Relaxed crystal structures

YNb3Se6 (P6322), relaxed in r2SCAN:
{"group": "P6_322", "cell": {"a": 6.079, "c": 14.306}, "sites": [["Y", "2c", "1/3", "2/3", 0.25], ["Nb", "2a", 0, 0, 0], ["Nb", "4f", "1/3", "2/3", 1.0012], ["Se", "12i", 0.3339, 0.0071, 0.384]]}

LaNb4S8 (P63/mmc), relaxed in r2SCAN:
{"group": "P6_3/mmc", "cell": {"a": 6.73, "c": 14.601}, "sites": [["La", "2a", 0, 0, 0], ["Nb", "2b", 0, 0, 0.25], ["Nb", "6h", 0.4945, -0.011, 0.25], ["S", "4f", "1/3", "2/3", 0.1411], ["S", "12k", 0.8315, 0.663, 0.144]]}

YTiNb2S6 (P6322), relaxed in r2SCAN:
{"group": "P6_322", "cell": {"a": 5.837, "c": 13.667}, "sites": [["Y", "2c", "1/3", "2/3", 0.25], ["Ti", "2a", 0, 0, 0], ["Nb", "4f", "1/3", "2/3", 0.9993], ["S", "12i", 0.3285, 0.0016, 0.387]]}

TbNb4S8 (P63/mmc), relaxed in r2SCAN:
{"group": "P6_3/mmc", "cell": {"a": 6.728, "c": 13.779}, "sites": [["Tb", "2a", 0, 0, 0], ["Nb", "2b", 0, 0, 0.25], ["Nb", "6h", 0.494, -0.012, 0.25], ["S", "4f", "1/3", "2/3", 0.1347], ["S", "12k", 0.8315, 0.663, 0.1374]]}

SmNb4S8 (P63/mmc), relaxed in r2SCAN:
{"group": "P6_3/mmc", "cell": {"a": 6.732, "c": 14.05}, "sites": [["Sm", "2a", 0, 0, 0], ["Nb", "2b", 0, 0, 0.25], ["Nb", "6h", 0.494, -0.012, 0.25], ["S", "4f", "1/3", "2/3", 0.1369], ["S", "12k", 0.8313, 0.6626, 0.1397]]}

TmNb3MoS8 (P63/mmc), relaxed in r2SCAN:
{"group": "P6_3/mmc", "cell": {"a": 6.651, "c": 13.548}, "sites": [["Tm", "2a", 0, 0, 0], ["Mo", "2b", 0, 0, 0.25], ["Nb", "6h", 0.496, -0.008, 0.25], ["S", "4f", "1/3", "2/3", 0.1315], ["S", "12k", 0.8334, 0.6668, 0.136]]}

NbNi2Cu2 (Cmcm), relaxed in r2SCAN-L:
{"group": "Cmcm", "cell": {"a": 3.6, "b": 19.045, "c": 3.645}, "sites": [["Nb", "4c", 0, 0.3469, 0.25], ["Ni", "4c", 0, 0.1498, 0.25], ["Ni", "4c", 0, 0.7498, 0.25], ["Cu", "4c", 0, 0.5484, 0.25], ["Cu", "4c", 0, 0.952, 0.25]]}

Nb3Rh11Cu4 (Cmmm), relaxed in r2SCAN:
{"group": "Cmmm", "cell": {"a": 3.881, "b": 32.883, "c": 3.882}, "sites": [["Nb", "2a", 0, 0, 0], ["Nb", "4i", 0, 0.1185, 0], ["Rh", "2c", 0.5, 0, 0.5], ["Rh", "4i", 0, 0.4417, 0], ["Rh", "4j", 0, 0.0583, 0.5], ["Rh", "4j", 0, 0.3832, 0.5], ["Rh", "4i", 0, 0.3262, 0], ["Rh", "4j", 0, 0.1733, 0.5], ["Cu", "4i", 0, 0.2274, 0], ["Cu", "4j", 0, 0.2734, 0.5]]}

TmNb3MoS8 (P63/mmc), relaxed in r2SCAN:
{"group": "P6_3/mmc", "cell": {"a": 6.658, "c": 13.192}, "sites": [["Tm", "2a", 0, 0, 0], ["Mo", "2c", "1/3", "2/3", 0.25], ["Nb", "6h", 0.8321, 0.6642, 0.25], ["S", "4f", "1/3", "2/3", 0.6302], ["S", "12k", 0.171, 0.342, 0.1324]]}

TmNb3MoS8 (Cmcm), relaxed in r2SCAN:
{"group": "Cmcm", "cell": {"a": 6.634, "b": 11.494, "c": 13.561}, "sites": [["Tm", "4a", 0, 0, 0], ["Nb", "4c", 0, -0.0002, 0.25], ["Mo", "4c", 0, 0.5041, 0.25], ["Nb", "8g", 0.2577, 0.248, 0.25], ["S", "8f", 0, 0.1687, 0.1337], ["S", "8f", 0, 0.6642, 0.1334], ["S", "16h", 0.2443, 0.4168, 0.1356]]}
